Relaxed structures from a DFT study of the reaction Al (adatom) + Ge (top layer) → Al (top layer) + Ge (adatom) (an adatom's exchange into the top layer) on clean Si(001)-2×1, with its top layer of Ge

They can include metastable forms and reference structures, such as a clean host or a free molecule. Learned potentials proposed many of the starting structures, and made any amorphous part.

A slab (AlGe16H32Si96, net moment 1 μB), relaxed in r2SCAN+rVV10 with the first 64 atoms held:
145
Lattice="15.3748 0 0 0 15.3748 0 0 0 25" pbc="T T F"
H 1.922 0.789 6
H 5.766 0.789 6
H 9.609 0.789 6
H 13.453 0.789 6
H 1.922 3.055 6
H 5.766 3.055 6
H 9.609 3.055 6
H 13.453 3.055 6
H 1.922 4.633 6
H 5.766 4.633 6
H 9.609 4.633 6
H 13.453 4.633 6
H 1.922 6.899 6
H 5.766 6.899 6
H 9.609 6.899 6
H 13.453 6.899 6
H 1.922 8.476 6
H 5.766 8.476 6
H 9.609 8.476 6
H 13.453 8.476 6
H 1.922 10.742 6
H 5.766 10.742 6
H 9.609 10.742 6
H 13.453 10.742 6
H 1.922 12.32 6
H 5.766 12.32 6
H 9.609 12.32 6
H 13.453 12.32 6
H 1.922 14.586 6
H 5.766 14.586 6
H 9.609 14.586 6
H 13.453 14.586 6
Si 1.922 1.922 6.968
Si 5.766 1.922 6.968
Si 9.609 1.922 6.968
Si 13.453 1.922 6.968
Si 1.922 5.766 6.968
Si 5.766 5.766 6.968
Si 9.609 5.766 6.968
Si 13.453 5.766 6.968
Si 1.922 9.609 6.968
Si 5.766 9.609 6.968
Si 9.609 9.609 6.968
Si 13.453 9.609 6.968
Si 1.922 13.453 6.968
Si 5.766 13.453 6.968
Si 9.609 13.453 6.968
Si 13.453 13.453 6.968
Si 0 1.922 8.327
Si 3.844 1.922 8.327
Si 7.687 1.922 8.327
Si 11.531 1.922 8.327
Si 0 5.766 8.327
Si 3.844 5.766 8.327
Si 7.687 5.766 8.327
Si 11.531 5.766 8.327
Si 0 9.609 8.327
Si 3.844 9.609 8.327
Si 7.687 9.609 8.327
Si 11.531 9.609 8.327
Si 0 13.453 8.327
Si 3.844 13.453 8.327
Si 7.687 13.453 8.327
Si 11.531 13.453 8.327
Si 3.892 0 9.683
Si 7.677 0 9.683
Si 11.582 0 9.686
Si 15.358 0 9.691
Si 3.85 3.839 9.673
Si 7.658 3.841 9.678
Si 11.553 3.846 9.692
Si 15.318 3.847 9.695
Si 3.884 7.687 9.676
Si 7.678 7.687 9.675
Si 11.584 7.687 9.689
Si 15.34 7.687 9.683
Si 3.85 11.535 9.673
Si 7.658 11.534 9.678
Si 11.553 11.528 9.692
Si 15.318 11.528 9.695
Si 1.927 7.687 10.946
Si 1.946 0 10.969
Si 9.633 0 10.966
Si 1.9 3.844 10.967
Si 9.599 3.853 10.978
Si 9.631 7.688 10.959
Si 1.9 11.529 10.967
Si 9.6 11.522 10.977
Si 5.789 0 11.112
Si 13.472 0 11.132
Si 5.746 3.811 11.073
Si 5.784 7.688 11.09
Si 13.47 7.688 11.147
Si 5.746 11.564 11.073
Si 13.429 3.861 11.153
Si 13.428 11.514 11.153
Si 1.915 1.924 12.307
Si 9.607 1.921 12.303
Si 1.886 5.779 12.282
Si 9.596 5.782 12.304
Si 1.886 9.594 12.283
Si 9.595 9.594 12.304
Si 1.915 13.45 12.307
Si 9.607 13.453 12.302
Si 5.794 5.731 12.434
Si 5.793 9.644 12.433
Si 5.765 1.917 12.504
Si 13.438 1.925 12.532
Si 5.765 13.458 12.505
Si 13.438 13.45 12.533
Si 13.444 5.788 12.578
Si 13.443 9.588 12.577
Si 7.75 5.656 13.734
Si 3.799 5.804 13.676
Si 3.799 9.572 13.675
Si 7.749 9.718 13.733
Si 3.776 1.786 13.788
Si 11.438 1.801 13.814
Si 0.066 2.045 13.802
Si 7.752 2.048 13.786
Si 0.12 5.685 13.831
Si 11.407 5.929 13.846
Si 11.406 9.448 13.845
Si 0.118 9.688 13.831
Si 0.067 13.327 13.802
Si 7.752 13.325 13.786
Si 3.775 13.592 13.79
Si 11.438 13.576 13.814
Ge 0.933 -0.001 14.606
Ge 8.609 -0.001 14.607
Ge 2.884 3.813 14.607
Ge 10.547 3.855 14.603
Ge 10.546 11.522 14.603
Ge 2.883 11.563 14.607
Ge 8.179 7.687 14.965
Ge 0.685 7.687 15.078
Ge 3.345 7.688 15.129
Ge 3.32 0.001 15.403
Ge 10.987 0.001 15.42
Ge 0.516 3.848 15.402
Ge 8.157 3.869 15.361
Ge 0.514 11.526 15.402
Ge 8.156 11.504 15.361
Ge 10.831 7.689 15.512
Al 5.795 7.69 15.72

A slab (AlGe16H32Si96, net moment 1 μB), relaxed in r2SCAN+rVV10 with the first 64 atoms held:
145
Lattice="15.3748 0 0 0 15.3748 0 0 0 25" pbc="T T F"
H 1.922 0.789 6
H 5.766 0.789 6
H 9.609 0.789 6
H 13.453 0.789 6
H 1.922 3.055 6
H 5.766 3.055 6
H 9.609 3.055 6
H 13.453 3.055 6
H 1.922 4.633 6
H 5.766 4.633 6
H 9.609 4.633 6
H 13.453 4.633 6
H 1.922 6.899 6
H 5.766 6.899 6
H 9.609 6.899 6
H 13.453 6.899 6
H 1.922 8.476 6
H 5.766 8.476 6
H 9.609 8.476 6
H 13.453 8.476 6
H 1.922 10.742 6
H 5.766 10.742 6
H 9.609 10.742 6
H 13.453 10.742 6
H 1.922 12.32 6
H 5.766 12.32 6
H 9.609 12.32 6
H 13.453 12.32 6
H 1.922 14.586 6
H 5.766 14.586 6
H 9.609 14.586 6
H 13.453 14.586 6
Si 1.922 1.922 6.968
Si 5.766 1.922 6.968
Si 9.609 1.922 6.968
Si 13.453 1.922 6.968
Si 1.922 5.766 6.968
Si 5.766 5.766 6.968
Si 9.609 5.766 6.968
Si 13.453 5.766 6.968
Si 1.922 9.609 6.968
Si 5.766 9.609 6.968
Si 9.609 9.609 6.968
Si 13.453 9.609 6.968
Si 1.922 13.453 6.968
Si 5.766 13.453 6.968
Si 9.609 13.453 6.968
Si 13.453 13.453 6.968
Si 0 1.922 8.327
Si 3.844 1.922 8.327
Si 7.687 1.922 8.327
Si 11.531 1.922 8.327
Si 0 5.766 8.327
Si 3.844 5.766 8.327
Si 7.687 5.766 8.327
Si 11.531 5.766 8.327
Si 0 9.609 8.327
Si 3.844 9.609 8.327
Si 7.687 9.609 8.327
Si 11.531 9.609 8.327
Si 0 13.453 8.327
Si 3.844 13.453 8.327
Si 7.687 13.453 8.327
Si 11.531 13.453 8.327
Si 3.861 0.002 9.685
Si 7.642 0 9.684
Si 11.55 0 9.684
Si 15.333 0.003 9.69
Si 3.885 3.843 9.681
Si 7.678 3.84 9.676
Si 11.578 3.843 9.684
Si 15.346 3.837 9.673
Si 3.854 7.687 9.683
Si 7.641 7.692 9.677
Si 11.542 7.689 9.683
Si 15.318 7.691 9.68
Si 3.89 11.53 9.692
Si 7.67 11.529 9.691
Si 11.586 11.531 9.687
Si 15.371 11.531 9.692
Si 1.922 3.845 10.947
Si 1.91 0.006 10.978
Si 9.592 -0.001 10.963
Si 9.629 3.846 10.966
Si 1.89 7.712 10.958
Si 9.584 7.691 10.963
Si 1.949 11.519 10.991
Si 9.635 11.529 10.965
Si 5.792 3.834 11.097
Si 13.473 3.843 11.118
Si 5.75 7.703 11.102
Si 13.423 7.697 11.116
Si 5.784 11.518 11.13
Si 13.483 11.529 11.123
Si 5.746 15.365 11.117
Si 13.435 15.372 11.123
Si 1.939 1.945 12.31
Si 9.62 1.922 12.299
Si 1.857 5.77 12.251
Si 9.595 5.77 12.299
Si 1.955 9.599 12.338
Si 9.613 9.608 12.307
Si 1.929 13.459 12.313
Si 9.616 13.452 12.3
Si 5.798 1.918 12.503
Si 13.455 1.921 12.517
Si 5.781 5.764 12.456
Si 13.433 5.772 12.503
Si 5.748 9.598 12.54
Si 13.47 9.61 12.525
Si 5.772 13.446 12.518
Si 13.464 13.451 12.521
Si 3.733 5.749 13.604
Si 0.083 1.784 13.796
Si 7.777 1.782 13.795
Si 3.813 1.991 13.788
Si 11.461 2.054 13.799
Si 11.442 5.646 13.787
Si 7.739 5.89 13.789
Si 0.046 5.963 13.784
Si 0.093 9.468 13.808
Si 7.756 9.472 13.793
Si 3.76 9.646 13.842
Si 11.466 9.738 13.797
Si 3.784 13.298 13.805
Si 11.465 13.324 13.793
Si 0.085 13.574 13.806
Si 7.769 13.572 13.791
Ge 10.602 -0.001 14.604
Ge 8.61 3.844 14.603
Ge 0.835 3.889 14.563
Ge 10.588 7.694 14.614
Ge 0.96 11.518 14.607
Ge 8.625 11.518 14.604
Ge 2.914 15.332 14.638
Ge 3.103 7.65 15.024
Ge 3.263 3.898 15.162
Ge 10.996 3.854 15.405
Ge 0.537 7.686 15.446
Ge 8.187 7.677 15.406
Ge 3.335 11.497 15.398
Ge 11.008 11.532 15.405
Ge 0.526 15.373 15.422
Ge 8.219 15.363 15.409
Al 4.493 5.92 16.186

A slab (AlGe16H32Si96, net moment 1 μB), relaxed in r2SCAN+rVV10 with the first 64 atoms held:
145
Lattice="15.3748 0 0 0 15.3748 0 0 0 25" pbc="T T F"
H 1.922 0.789 6
H 5.766 0.789 6
H 9.609 0.789 6
H 13.453 0.789 6
H 1.922 3.055 6
H 5.766 3.055 6
H 9.609 3.055 6
H 13.453 3.055 6
H 1.922 4.633 6
H 5.766 4.633 6
H 9.609 4.633 6
H 13.453 4.633 6
H 1.922 6.899 6
H 5.766 6.899 6
H 9.609 6.899 6
H 13.453 6.899 6
H 1.922 8.476 6
H 5.766 8.476 6
H 9.609 8.476 6
H 13.453 8.476 6
H 1.922 10.742 6
H 5.766 10.742 6
H 9.609 10.742 6
H 13.453 10.742 6
H 1.922 12.32 6
H 5.766 12.32 6
H 9.609 12.32 6
H 13.453 12.32 6
H 1.922 14.586 6
H 5.766 14.586 6
H 9.609 14.586 6
H 13.453 14.586 6
Si 1.922 1.922 6.968
Si 5.766 1.922 6.968
Si 9.609 1.922 6.968
Si 13.453 1.922 6.968
Si 1.922 5.766 6.968
Si 5.766 5.766 6.968
Si 9.609 5.766 6.968
Si 13.453 5.766 6.968
Si 1.922 9.609 6.968
Si 5.766 9.609 6.968
Si 9.609 9.609 6.968
Si 13.453 9.609 6.968
Si 1.922 13.453 6.968
Si 5.766 13.453 6.968
Si 9.609 13.453 6.968
Si 13.453 13.453 6.968
Si 0 1.922 8.327
Si 3.844 1.922 8.327
Si 7.687 1.922 8.327
Si 11.531 1.922 8.327
Si 0 5.766 8.327
Si 3.844 5.766 8.327
Si 7.687 5.766 8.327
Si 11.531 5.766 8.327
Si 0 9.609 8.327
Si 3.844 9.609 8.327
Si 7.687 9.609 8.327
Si 11.531 9.609 8.327
Si 0 13.453 8.327
Si 3.844 13.453 8.327
Si 7.687 13.453 8.327
Si 11.531 13.453 8.327
Si 3.854 0 9.683
Si 7.639 0 9.684
Si 11.548 0 9.69
Si 15.324 0 9.686
Si 3.873 3.841 9.678
Si 7.68 3.84 9.674
Si 11.587 3.846 9.694
Si 15.352 3.846 9.692
Si 3.853 7.687 9.675
Si 7.646 7.687 9.676
Si 11.565 7.687 9.683
Si 15.322 7.687 9.688
Si 3.873 11.534 9.678
Si 7.68 11.535 9.674
Si 11.587 11.528 9.694
Si 15.353 11.528 9.692
Si 9.603 7.688 10.945
Si 1.899 0 10.966
Si 9.586 0 10.969
Si 9.631 3.844 10.967
Si 1.931 3.853 10.978
Si 1.9 7.687 10.959
Si 1.931 11.522 10.979
Si 9.631 11.532 10.967
Si 5.742 0 11.112
Si 13.434 0 11.132
Si 5.784 3.811 11.075
Si 5.746 7.687 11.091
Si 13.436 7.687 11.146
Si 5.784 11.563 11.075
Si 13.477 3.86 11.153
Si 13.476 11.514 11.153
Si 1.924 1.922 12.302
Si 9.616 1.924 12.308
Si 1.935 5.781 12.304
Si 9.644 5.779 12.282
Si 1.935 9.593 12.305
Si 9.643 9.597 12.281
Si 1.924 13.453 12.303
Si 9.616 13.452 12.308
Si 5.737 5.731 12.436
Si 5.736 9.643 12.437
Si 5.766 1.917 12.506
Si 13.468 1.924 12.533
Si 13.468 13.45 12.532
Si 5.765 13.457 12.505
Si 13.463 5.787 12.576
Si 13.462 9.587 12.577
Si 3.779 5.657 13.736
Si 7.732 5.8 13.675
Si 7.731 9.572 13.676
Si 3.779 9.718 13.737
Si 0.093 1.798 13.814
Si 7.756 1.783 13.791
Si 3.778 2.05 13.787
Si 11.464 2.047 13.802
Si 11.412 5.684 13.831
Si 0.123 5.926 13.845
Si 0.123 9.446 13.845
Si 11.411 9.692 13.831
Si 3.778 13.326 13.787
Si 11.464 13.33 13.802
Si 0.092 13.574 13.814
Si 7.756 13.589 13.789
Ge 2.921 0 14.608
Ge 10.597 0.001 14.608
Ge 8.647 3.811 14.61
Ge 0.983 3.852 14.604
Ge 0.981 11.52 14.604
Ge 8.646 11.561 14.609
Ge 3.342 7.687 14.967
Ge 8.18 7.686 15.129
Ge 10.837 7.687 15.07
Ge 0.543 -0.001 15.421
Ge 11.017 3.848 15.404
Ge 3.373 3.87 15.364
Ge 3.371 11.506 15.363
Ge 11.016 11.528 15.403
Ge 8.209 15.373 15.405
Ge 0.691 7.686 15.513
Al 5.724 7.685 15.732

A slab (AlGe16H32Si96, net moment 1 μB), relaxed in r2SCAN+rVV10 with the first 64 atoms held:
145
Lattice="15.3748 0 0 0 15.3748 0 0 0 25" pbc="T T F"
H 1.922 0.789 6
H 5.766 0.789 6
H 9.609 0.789 6
H 13.453 0.789 6
H 1.922 3.055 6
H 5.766 3.055 6
H 9.609 3.055 6
H 13.453 3.055 6
H 1.922 4.633 6
H 5.766 4.633 6
H 9.609 4.633 6
H 13.453 4.633 6
H 1.922 6.899 6
H 5.766 6.899 6
H 9.609 6.899 6
H 13.453 6.899 6
H 1.922 8.476 6
H 5.766 8.476 6
H 9.609 8.476 6
H 13.453 8.476 6
H 1.922 10.742 6
H 5.766 10.742 6
H 9.609 10.742 6
H 13.453 10.742 6
H 1.922 12.32 6
H 5.766 12.32 6
H 9.609 12.32 6
H 13.453 12.32 6
H 1.922 14.586 6
H 5.766 14.586 6
H 9.609 14.586 6
H 13.453 14.586 6
Si 1.922 1.922 6.968
Si 5.766 1.922 6.968
Si 9.609 1.922 6.968
Si 13.453 1.922 6.968
Si 1.922 5.766 6.968
Si 5.766 5.766 6.968
Si 9.609 5.766 6.968
Si 13.453 5.766 6.968
Si 1.922 9.609 6.968
Si 5.766 9.609 6.968
Si 9.609 9.609 6.968
Si 13.453 9.609 6.968
Si 1.922 13.453 6.968
Si 5.766 13.453 6.968
Si 9.609 13.453 6.968
Si 13.453 13.453 6.968
Si 0 1.922 8.327
Si 3.844 1.922 8.327
Si 7.687 1.922 8.327
Si 11.531 1.922 8.327
Si 0 5.766 8.327
Si 3.844 5.766 8.327
Si 7.687 5.766 8.327
Si 11.531 5.766 8.327
Si 0 9.609 8.327
Si 3.844 9.609 8.327
Si 7.687 9.609 8.327
Si 11.531 9.609 8.327
Si 0 13.453 8.327
Si 3.844 13.453 8.327
Si 7.687 13.453 8.327
Si 11.531 13.453 8.327
Si 3.85 0.004 9.674
Si 7.658 0.003 9.678
Si 3.892 3.844 9.684
Si 7.677 3.844 9.683
Si 11.582 3.844 9.686
Si 15.357 3.844 9.69
Si 3.85 7.683 9.674
Si 7.658 7.684 9.678
Si 11.553 7.69 9.692
Si 15.318 7.69 9.695
Si 3.884 11.531 9.676
Si 7.678 11.531 9.675
Si 11.585 11.531 9.689
Si 15.341 11.531 9.683
Si 11.554 15.372 9.692
Si 15.319 15.372 9.695
Si 1.927 11.531 10.946
Si 1.901 -0.001 10.967
Si 1.945 3.843 10.969
Si 9.632 3.844 10.966
Si 1.901 7.688 10.967
Si 9.6 7.697 10.978
Si 9.632 11.531 10.959
Si 9.6 15.366 10.978
Si 5.747 0.033 11.074
Si 5.789 3.844 11.112
Si 13.471 3.844 11.132
Si 5.747 7.655 11.074
Si 5.784 11.532 11.091
Si 13.47 11.532 11.147
Si 13.429 7.705 11.153
Si 13.429 15.357 11.153
Si 1.915 1.919 12.307
Si 9.607 1.922 12.302
Si 1.915 5.767 12.307
Si 9.607 5.765 12.303
Si 1.886 9.622 12.282
Si 9.596 9.625 12.304
Si 1.885 13.438 12.282
Si 9.595 13.437 12.304
Si 5.794 9.575 12.435
Si 5.793 13.488 12.434
Si 5.765 1.927 12.505
Si 13.438 1.919 12.533
Si 5.765 5.761 12.504
Si 13.438 5.769 12.532
Si 13.445 9.632 12.578
Si 13.444 13.432 12.577
Si 7.751 9.5 13.735
Si 3.799 9.647 13.675
Si 3.798 13.417 13.674
Si 7.75 13.562 13.735
Si 0.067 1.796 13.802
Si 7.753 1.794 13.786
Si 11.438 2.045 13.814
Si 3.775 2.06 13.79
Si 3.775 5.63 13.789
Si 11.439 5.645 13.814
Si 0.067 5.89 13.802
Si 7.752 5.892 13.787
Si 0.12 9.53 13.831
Si 11.407 9.773 13.845
Si 11.407 13.292 13.845
Si 0.119 13.531 13.832
Ge 2.884 0.032 14.609
Ge 0.934 3.843 14.606
Ge 8.61 3.843 14.607
Ge 2.884 7.657 14.608
Ge 10.548 7.699 14.603
Ge 10.547 15.366 14.603
Ge 8.183 11.531 14.965
Ge 0.686 11.531 15.082
Ge 3.345 11.532 15.127
Ge 3.321 3.845 15.404
Ge 10.987 3.845 15.42
Ge 0.515 7.692 15.403
Ge 8.158 7.713 15.362
Ge 8.157 15.348 15.362
Ge 0.514 15.369 15.403
Ge 10.835 11.533 15.512
Al 5.798 11.534 15.726

A slab (AlGe16H32Si96, net moment 1 μB), relaxed in r2SCAN+rVV10 with the first 64 atoms held:
145
Lattice="15.3748 0 0 0 15.3748 0 0 0 25" pbc="T T F"
H 1.922 0.789 6
H 5.766 0.789 6
H 9.609 0.789 6
H 13.453 0.789 6
H 1.922 3.055 6
H 5.766 3.055 6
H 9.609 3.055 6
H 13.453 3.055 6
H 1.922 4.633 6
H 5.766 4.633 6
H 9.609 4.633 6
H 13.453 4.633 6
H 1.922 6.899 6
H 5.766 6.899 6
H 9.609 6.899 6
H 13.453 6.899 6
H 1.922 8.476 6
H 5.766 8.476 6
H 9.609 8.476 6
H 13.453 8.476 6
H 1.922 10.742 6
H 5.766 10.742 6
H 9.609 10.742 6
H 13.453 10.742 6
H 1.922 12.32 6
H 5.766 12.32 6
H 9.609 12.32 6
H 13.453 12.32 6
H 1.922 14.586 6
H 5.766 14.586 6
H 9.609 14.586 6
H 13.453 14.586 6
Si 1.922 1.922 6.968
Si 5.766 1.922 6.968
Si 9.609 1.922 6.968
Si 13.453 1.922 6.968
Si 1.922 5.766 6.968
Si 5.766 5.766 6.968
Si 9.609 5.766 6.968
Si 13.453 5.766 6.968
Si 1.922 9.609 6.968
Si 5.766 9.609 6.968
Si 9.609 9.609 6.968
Si 13.453 9.609 6.968
Si 1.922 13.453 6.968
Si 5.766 13.453 6.968
Si 9.609 13.453 6.968
Si 13.453 13.453 6.968
Si 0 1.922 8.327
Si 3.844 1.922 8.327
Si 7.687 1.922 8.327
Si 11.531 1.922 8.327
Si 0 5.766 8.327
Si 3.844 5.766 8.327
Si 7.687 5.766 8.327
Si 11.531 5.766 8.327
Si 0 9.609 8.327
Si 3.844 9.609 8.327
Si 7.687 9.609 8.327
Si 11.531 9.609 8.327
Si 0 13.453 8.327
Si 3.844 13.453 8.327
Si 7.687 13.453 8.327
Si 11.531 13.453 8.327
Si 3.86 0.002 9.69
Si 7.641 0.002 9.691
Si 11.537 0.001 9.69
Si 15.321 0.001 9.685
Si 3.889 3.839 9.678
Si 7.675 3.841 9.679
Si 11.585 3.838 9.679
Si 15.36 3.843 9.684
Si 3.857 7.691 9.68
Si 7.655 7.687 9.686
Si 11.562 7.694 9.673
Si 15.326 7.689 9.685
Si 3.888 11.531 9.684
Si 7.67 11.531 9.683
Si 11.57 11.528 9.691
Si 15.353 11.531 9.685
Si 1.896 0.001 10.966
Si 9.584 0.009 10.986
Si 1.944 3.842 10.963
Si 9.635 3.825 10.952
Si 1.902 7.688 10.964
Si 9.617 7.689 10.957
Si 1.938 11.533 10.963
Si 9.616 11.525 10.979
Si 5.747 0.006 11.13
Si 13.424 0.003 11.121
Si 5.782 3.828 11.102
Si 13.478 3.841 11.119
Si 5.747 7.693 11.103
Si 13.433 7.691 11.123
Si 5.786 11.539 11.116
Si 13.469 11.532 11.125
Si 9.715 5.755 12.247
Si 1.916 1.923 12.305
Si 9.585 1.934 12.326
Si 1.931 5.765 12.298
Si 1.912 9.611 12.3
Si 9.624 9.593 12.309
Si 1.917 13.453 12.301
Si 9.607 13.45 12.311
Si 5.771 1.929 12.535
Si 13.436 1.924 12.52
Si 5.741 5.76 12.468
Si 13.456 5.763 12.511
Si 5.735 9.611 12.506
Si 13.437 9.613 12.525
Si 5.764 13.454 12.523
Si 13.445 13.457 12.517
Si 7.816 5.766 13.578
Si 0.062 1.793 13.795
Si 7.766 1.824 13.824
Si 3.768 2.056 13.796
Si 11.44 2.072 13.803
Si 3.778 5.637 13.796
Si 11.474 5.622 13.795
Si 0.079 5.891 13.784
Si 0.064 9.479 13.793
Si 7.737 9.591 13.774
Si 3.755 9.747 13.797
Si 11.433 9.716 13.799
Si 3.764 13.329 13.794
Si 11.453 13.341 13.802
Si 0.067 13.581 13.793
Si 7.757 13.6 13.807
Ge 2.904 0.006 14.605
Ge 10.582 0.019 14.604
Ge 0.931 3.841 14.608
Ge 2.908 7.689 14.601
Ge 0.926 11.53 14.604
Ge 8.677 11.592 14.653
Ge 8.501 3.844 14.885
Ge 10.958 7.66 14.926
Ge 8.427 7.65 14.986
Ge 0.521 -0.001 15.406
Ge 8.205 0.016 15.412
Ge 3.321 3.846 15.41
Ge 11.056 3.865 15.438
Ge 0.526 7.681 15.402
Ge 3.31 11.54 15.412
Ge 11.056 11.531 15.407
Al 7.734 5.695 16.357

A slab (AlGe16H32Si96, net moment 1 μB), relaxed in r2SCAN+rVV10 with the first 64 atoms held:
145
Lattice="15.3748 0 0 0 15.3748 0 0 0 25" pbc="T T F"
H 1.922 0.789 6
H 5.766 0.789 6
H 9.609 0.789 6
H 13.453 0.789 6
H 1.922 3.055 6
H 5.766 3.055 6
H 9.609 3.055 6
H 13.453 3.055 6
H 1.922 4.633 6
H 5.766 4.633 6
H 9.609 4.633 6
H 13.453 4.633 6
H 1.922 6.899 6
H 5.766 6.899 6
H 9.609 6.899 6
H 13.453 6.899 6
H 1.922 8.476 6
H 5.766 8.476 6
H 9.609 8.476 6
H 13.453 8.476 6
H 1.922 10.742 6
H 5.766 10.742 6
H 9.609 10.742 6
H 13.453 10.742 6
H 1.922 12.32 6
H 5.766 12.32 6
H 9.609 12.32 6
H 13.453 12.32 6
H 1.922 14.586 6
H 5.766 14.586 6
H 9.609 14.586 6
H 13.453 14.586 6
Si 1.922 1.922 6.968
Si 5.766 1.922 6.968
Si 9.609 1.922 6.968
Si 13.453 1.922 6.968
Si 1.922 5.766 6.968
Si 5.766 5.766 6.968
Si 9.609 5.766 6.968
Si 13.453 5.766 6.968
Si 1.922 9.609 6.968
Si 5.766 9.609 6.968
Si 9.609 9.609 6.968
Si 13.453 9.609 6.968
Si 1.922 13.453 6.968
Si 5.766 13.453 6.968
Si 9.609 13.453 6.968
Si 13.453 13.453 6.968
Si 0 1.922 8.327
Si 3.844 1.922 8.327
Si 7.687 1.922 8.327
Si 11.531 1.922 8.327
Si 0 5.766 8.327
Si 3.844 5.766 8.327
Si 7.687 5.766 8.327
Si 11.531 5.766 8.327
Si 0 9.609 8.327
Si 3.844 9.609 8.327
Si 7.687 9.609 8.327
Si 11.531 9.609 8.327
Si 0 13.453 8.327
Si 3.844 13.453 8.327
Si 7.687 13.453 8.327
Si 11.531 13.453 8.327
Si 3.893 -0.001 9.684
Si 15.358 0.002 9.683
Si 3.856 3.843 9.685
Si 7.644 3.847 9.692
Si 11.542 3.846 9.687
Si 15.318 3.847 9.688
Si 3.896 7.684 9.681
Si 7.673 7.684 9.681
Si 11.58 7.681 9.682
Si 15.367 7.683 9.68
Si 3.857 11.535 9.678
Si 7.643 11.534 9.682
Si 11.55 11.538 9.676
Si 15.332 11.535 9.677
Si 7.673 15.37 9.689
Si 11.571 15.37 9.693
Si 1.942 0.003 10.962
Si 1.895 3.845 10.964
Si 9.595 3.857 10.983
Si 1.948 7.686 10.963
Si 9.631 7.664 10.96
Si 1.903 11.532 10.961
Si 9.598 11.529 10.956
Si 9.622 15.36 10.991
Si 13.473 0.012 11.12
Si 5.741 3.841 11.118
Si 13.419 3.855 11.129
Si 5.788 7.678 11.115
Si 13.482 7.677 11.107
Si 5.741 11.538 11.106
Si 13.438 11.547 11.101
Si 5.788 15.373 11.121
Si 9.624 9.599 12.248
Si 1.915 1.923 12.302
Si 9.599 1.922 12.303
Si 1.917 5.766 12.302
Si 9.59 5.778 12.348
Si 1.933 9.61 12.297
Si 9.597 13.42 12.34
Si 1.918 13.454 12.295
Si 5.759 1.918 12.514
Si 13.442 1.933 12.522
Si 5.766 5.756 12.522
Si 13.438 5.778 12.538
Si 5.752 9.617 12.483
Si 13.496 9.613 12.463
Si 5.749 13.448 12.52
Si 13.459 13.464 12.509
Si 11.501 9.505 13.687
Si 7.782 9.614 13.673
Si 3.764 1.794 13.792
Si 11.439 1.829 13.794
Si 7.752 2.04 13.79
Si 0.065 2.055 13.795
Si 0.069 5.639 13.798
Si 7.757 5.618 13.808
Si 3.769 5.894 13.791
Si 11.441 5.893 13.848
Si 3.78 9.48 13.79
Si 0.084 9.737 13.782
Si 0.075 13.327 13.789
Si 7.732 13.352 13.829
Si 3.757 13.585 13.793
Si 11.472 13.616 13.8
Ge 0.93 0.005 14.603
Ge 8.617 0.01 14.633
Ge 2.906 3.846 14.605
Ge 10.545 3.857 14.642
Ge 0.94 7.687 14.603
Ge 2.907 11.528 14.599
Ge 10.711 11.527 14.562
Ge 8.203 7.65 14.953
Ge 8.303 11.408 15.238
Ge 10.891 7.8 15.275
Ge 3.312 0.003 15.408
Ge 11 0.03 15.405
Ge 0.523 3.845 15.409
Ge 8.162 3.824 15.418
Ge 3.326 7.689 15.405
Ge 0.523 11.529 15.4
Al 9.086 9.2 16.628
